Relaxed crystal structures

Co8VS8 (Fm-3m), relaxed in PBEsol:
{"group": "Fm-3m", "cell": {"a": 9.797}, "sites": [["Co", "32f", 0.3737, 0.3737, 0.3737], ["V", "4a", 0, 0, 0], ["S", "8c", 0.25, 0.25, 0.25], ["S", "24e", 0.2427, 0, 0]]}

Co8TiS8 (Fm-3m), relaxed in PBEsol:
{"group": "Fm-3m", "cell": {"a": 9.863}, "sites": [["Co", "32f", 0.3735, 0.3735, 0.3735], ["Ti", "4a", 0, 0, 0], ["S", "8c", 0.25, 0.25, 0.25], ["S", "24e", 0.2458, 0, 0]]}

AgCo8S8 (Fm-3m), relaxed in PBEsol:
{"group": "Fm-3m", "cell": {"a": 9.959}, "sites": [["Co", "32f", 0.3726, 0.3726, 0.3726], ["Ag", "4a", 0, 0, 0], ["S", "8c", 0.25, 0.25, 0.25], ["S", "24e", 0.2546, 0, 0]]}

Co8NbS8 (Fm-3m), relaxed in PBEsol:
{"group": "Fm-3m", "cell": {"a": 9.888}, "sites": [["Co", "32f", 0.3736, 0.3736, 0.3736], ["Nb", "4a", 0, 0, 0], ["S", "8c", 0.25, 0.25, 0.25], ["S", "24e", 0.2463, 0, 0]]}
